Relaxed structures from a DFT study of the aqueous equilibrium [Ti(OH)4(H2O)2] + C2H4O3 ⇌ [Ti(C2H3O3)(OH)3(H2O)] + 2 H2O; ligand, in any protonation state: glycolate

They can include metastable forms and fragments. Learned potentials proposed many of the starting structures.

A dissolved species (2 C, 8 H, 7 O and 1 Ti atoms, singlet), relaxed in B3LYP-D4 in a continuum of water:
18
pbc="F F F"
Ti -0.176 0.484 0.601
O -0.282 1.391 -0.999
C 0.448 1.003 -2.133
C 1.241 -0.26 -1.8
O 1.065 -0.659 -0.579
O 1.968 -0.818 -2.625
H -0.222 0.796 -2.986
H 1.152 1.795 -2.444
O 0.293 -1.029 2.095
O -1.509 -1.149 -0.043
O -1.714 1.098 1.418
O 1.081 1.501 1.469
H 1.215 -1.059 2.402
H 0.048 -1.948 1.896
H -2.204 -1.462 0.558
H -1.081 -1.94 -0.409
H -2.621 0.861 1.171
H 1.299 1.394 2.409

A dissolved species (2 C, 6 H, 6 O and 1 Ti atoms, singlet), relaxed in B3LYP-D4 in a continuum of water:
15
pbc="F F F"
Ti 0.682 -0.2 0.47
O -0.37 0.541 -0.865
C -1.741 0.236 -0.981
C -2.099 -0.765 0.117
O -1.066 -1.061 0.865
O -3.223 -1.23 0.271
H -1.971 -0.208 -1.965
H -2.364 1.14 -0.859
O 2.229 0.897 -0.561
O 0.95 0.604 2.07
O 1.679 -1.71 0.363
H 1.682 -2.347 -0.371
H 0.467 1.381 2.4
H 2.034 1.817 -0.805
H 3.11 0.904 -0.15

A dissolved species (2 C, 8 H, 7 O and 1 Ti atoms, singlet), relaxed in B3LYP-D4 in a continuum of water:
18
pbc="F F F"
Ti 0.651 0.517 -0.845
O 0.283 0.079 1.292
C -1.075 -0.026 1.723
C -1.957 0.46 0.585
O -1.33 0.706 -0.521
O -3.171 0.588 0.741
H -1.246 0.592 2.618
H -1.332 -1.072 1.95
O 0.92 2.315 -0.6
O 2.334 -0.125 -0.512
O 0.067 -1.693 -1.003
O 0.555 0.483 -2.681
H 0.854 -0.543 1.771
H 1.793 2.669 -0.369
H 2.702 -0.478 0.312
H -0.887 -1.868 -1.038
H 0.403 -2.243 -0.277
H 0.437 -0.361 -3.145

A dissolved species (2 C, 6 H, 6 O and 1 Ti atoms, singlet), relaxed in B3LYP-D4 in a continuum of water:
15
pbc="F F F"
Ti 1.132 -0.565 0.023
O -0.446 0.747 -0.814
C -1.702 0.765 -0.139
C -1.691 -0.382 0.855
O -0.545 -0.996 0.96
O -2.689 -0.68 1.501
H -1.84 1.71 0.409
H -2.531 0.632 -0.851
O 2.057 -1.822 0.944
O 2.025 0.954 0.493
O 1.452 -1.103 -1.68
H 1.958 -2.094 1.87
H 1.192 -0.592 -2.464
H 1.845 1.808 0.068
H -0.218 1.618 -1.176

A dissolved species with 12 outer waters (2 C, 32 H, 19 O and 1 Ti atoms, singlet), relaxed in B3LYP-D4 in a continuum of water:
54
pbc="F F F"
Ti 0.177 1.076 0.191
O -0.031 2.526 -1.019
C 0.553 2.49 -2.295
C 1.201 1.128 -2.508
O 1.219 0.398 -1.453
O 1.664 0.773 -3.607
H -0.197 2.663 -3.086
H 1.336 3.265 -2.403
O 0.404 -0.954 0.86
O -1.397 -0.048 -0.951
O -1.112 1.63 1.36
O 1.67 1.504 1.119
H 1.166 -1.177 1.468
H 0.394 -1.616 0.122
H -2.216 -0.281 -0.437
H -1.033 -0.907 -1.268
H -2.074 1.829 1.201
H 2.534 1.027 0.983
O -2.589 1.028 -3.25
H -3.399 0.514 -3.384
H -2.14 0.597 -2.488
O -1.075 0.547 3.891
H -1.047 1.041 3.037
H -1.409 -0.329 3.608
O 4.261 -1.375 -1.495
H 3.506 -1.633 -2.075
H 4.75 -2.196 -1.338
O 0.026 -2.371 -1.405
H -0.314 -3.276 -1.468
H 0.746 -2.288 -2.08
O -2.673 3.218 -1.485
H -2.809 2.555 -2.196
H -1.732 3.063 -1.229
O 2.35 -1.493 2.586
H 2.426 -2.412 2.885
H 2.081 -0.957 3.384
O 1.524 0.121 4.561
H 0.563 0.283 4.357
H 1.538 -0.237 5.461
O -3.574 -0.698 0.511
H -4.171 -1.358 0.128
H -3.084 -1.155 1.239
O -1.847 -1.704 2.367
H -1.815 -2.647 2.586
H -1.038 -1.526 1.834
O -3.717 2.088 0.796
H -3.465 2.483 -0.076
H -3.86 1.134 0.624
O 3.926 0.023 0.881
H 3.533 -0.624 1.507
H 3.993 -0.463 0.026
O 2.086 -1.901 -3.161
H 1.956 -0.959 -3.448
H 2.235 -2.414 -3.969

A dissolved species with 12 outer waters (2 C, 32 H, 19 O and 1 Ti atoms, singlet), relaxed in B3LYP-D4 in a continuum of water:
54
pbc="F F F"
Ti -0.574 1.152 0.169
O -0.244 2.295 -1.269
C 0.959 2.225 -1.998
C 1.682 0.946 -1.595
O 1.101 0.328 -0.626
O 2.721 0.556 -2.144
H 0.767 2.22 -3.083
H 1.611 3.087 -1.769
O -0.397 -0.511 1.54
O -1.517 -0.403 -1.017
O -2.344 1.596 0.531
O 0.237 2.148 1.503
H 0.453 -1.031 1.46
H -1.145 -1.159 1.438
H -2.08 -0.989 -0.462
H -0.899 -1.01 -1.508
H -3.08 1.294 -0.023
H 0.044 1.947 2.445
O 1.789 4.33 0.866
H 1.238 3.557 1.132
H 2.223 4.615 1.684
O 2.84 0.834 2.051
H 2.607 -0.092 1.832
H 2.04 1.335 1.802
O -0.529 0.931 3.906
H -0.006 0.697 4.686
H -0.424 0.192 3.268
O -0.401 -0.119 -4.464
H -0.202 -0.766 -3.758
H -0.995 0.542 -4.048
O 1.948 -1.786 1.33
H 2.133 -2.584 1.847
H 2.219 -1.986 0.396
O 2.597 -2.125 -1.308
H 2.844 -1.222 -1.61
H 3.289 -2.743 -1.642
O 0.098 -2.032 -2.415
H 1.003 -2.162 -2.031
H -0.247 -2.918 -2.6
O -2.08 1.886 -3.329
H -2.888 1.47 -2.991
H -1.547 2.076 -2.525
O -4.335 -0.954 2.812
H -5.236 -0.797 2.492
H -3.959 -0.05 2.985
O -3.176 1.487 3.158
H -2.324 1.32 3.613
H -2.907 1.607 2.216
O -2.608 -1.927 0.994
H -3.303 -1.619 1.637
H -2.639 -2.895 0.996
O 4.528 -3.869 -2.229
H 4.946 -4.376 -1.515
H 4.174 -4.543 -2.83

A dissolved species with 12 outer waters (2 C, 32 H, 19 O and 1 Ti atoms, singlet), relaxed in B3LYP-D4 in a continuum of water:
54
pbc="F F F"
Ti -0.124 0.897 -0.93
O -0.197 0.909 1.342
C -1.512 0.844 1.884
C -2.53 1.06 0.78
O -2.063 1.247 -0.396
O -3.748 1.045 1.039
H -1.653 1.622 2.653
H -1.695 -0.136 2.348
O 0.39 2.624 -0.991
O 1.628 0.176 -0.74
O -0.806 -1.117 -0.413
O -0.507 0.622 -2.673
H 0.35 0.129 1.688
H 0.998 3.152 -0.412
H 1.768 -0.675 -0.299
H -1.611 -1.493 -0.85
H -0.165 -1.849 -0.255
H -0.728 -0.263 -3.075
O -4.677 0.615 3.613
H -4.323 0.746 2.703
H -4.56 -0.33 3.786
O 3.765 1.647 0.062
H 3.391 2.544 0.184
H 3.002 1.125 -0.294
O -3.014 -2.067 -1.659
H -3.746 -1.414 -1.5
H -3.345 -2.92 -1.341
O 1.209 -2.898 -0.023
H 1.007 -3.776 0.334
H 1.344 -3.029 -0.997
O 3.432 0.613 2.55
H 4.261 0.428 3.016
H 3.685 0.971 1.657
O 1.333 -2.931 -2.751
H 1.711 -3.681 -3.235
H 1.909 -2.15 -2.965
O 2.693 -0.612 -3.132
H 3.653 -0.663 -3.014
H 2.349 -0.229 -2.285
O -1.081 -1.82 -3.68
H -0.295 -2.314 -3.357
H -1.803 -2.029 -3.049
O -4.92 -0.178 -1.184
H -4.605 0.317 -0.392
H -5.783 -0.54 -0.93
O 1.25 -1.038 2.289
H 1.366 -1.722 1.604
H 2.122 -0.584 2.379
O 1.482 2.622 2.861
H 2.225 1.984 2.934
H 0.806 2.114 2.366
O 2.177 3.922 0.595
H 1.945 3.598 1.505
H 2.24 4.887 0.65

A dissolved species with 12 outer waters (2 C, 32 H, 19 O and 1 Ti atoms, singlet), relaxed in B3LYP-D4 in a continuum of water:
54
pbc="F F F"
Ti 0.934 0.079 0.181
O 0.463 -0.658 2.217
C -0.848 -0.352 2.674
C -1.465 0.688 1.754
O -0.727 1.036 0.764
O -2.605 1.138 1.947
H -0.825 0.036 3.703
H -1.478 -1.256 2.656
O 1.975 1.503 0.697
O 2.228 -1.254 0.205
O -0.52 -1.508 -0.25
O 0.822 0.529 -1.616
H 1.139 -0.376 2.913
H 2.912 1.542 0.366
H 2.286 -1.904 0.922
H -1.382 -1.181 -0.63
H -0.17 -2.149 -0.914
H 0.242 0.026 -2.25
O -4.579 -0.751 2.464
H -5.399 -0.28 2.677
H -3.899 -0.046 2.366
O 0.495 -3.018 -2.336
H 1.463 -2.803 -2.39
H 0.413 -3.969 -2.499
O 2.077 0.194 4.075
H 2.053 1.158 3.837
H 2.997 -0.082 3.94
O -0.805 -0.797 -3.363
H -0.412 -1.678 -3.173
H -1.62 -0.782 -2.817
O 4.445 1.484 -0.431
H 4.136 1.226 -1.333
H 4.851 2.357 -0.54
O -2.806 -0.669 -1.387
H -3.524 -1.179 -0.938
H -2.994 0.283 -1.193
O 3.28 0.592 -2.771
H 2.352 0.654 -2.426
H 3.3 1.126 -3.579
O 1.721 2.695 3.106
H 1.82 2.354 2.179
H 2.414 3.364 3.21
O -4.734 -2.02 0.028
H -4.694 -1.595 0.922
H -4.496 -2.947 0.179
O -3.221 1.995 -0.774
H -2.374 2.338 -1.142
H -3.047 1.873 0.182
O -0.809 2.809 -1.96
H -0.415 3.567 -1.502
H -0.178 2.07 -1.806
O 3.092 -2.201 -2.2
H 3.238 -1.35 -2.661
H 2.88 -1.908 -1.281
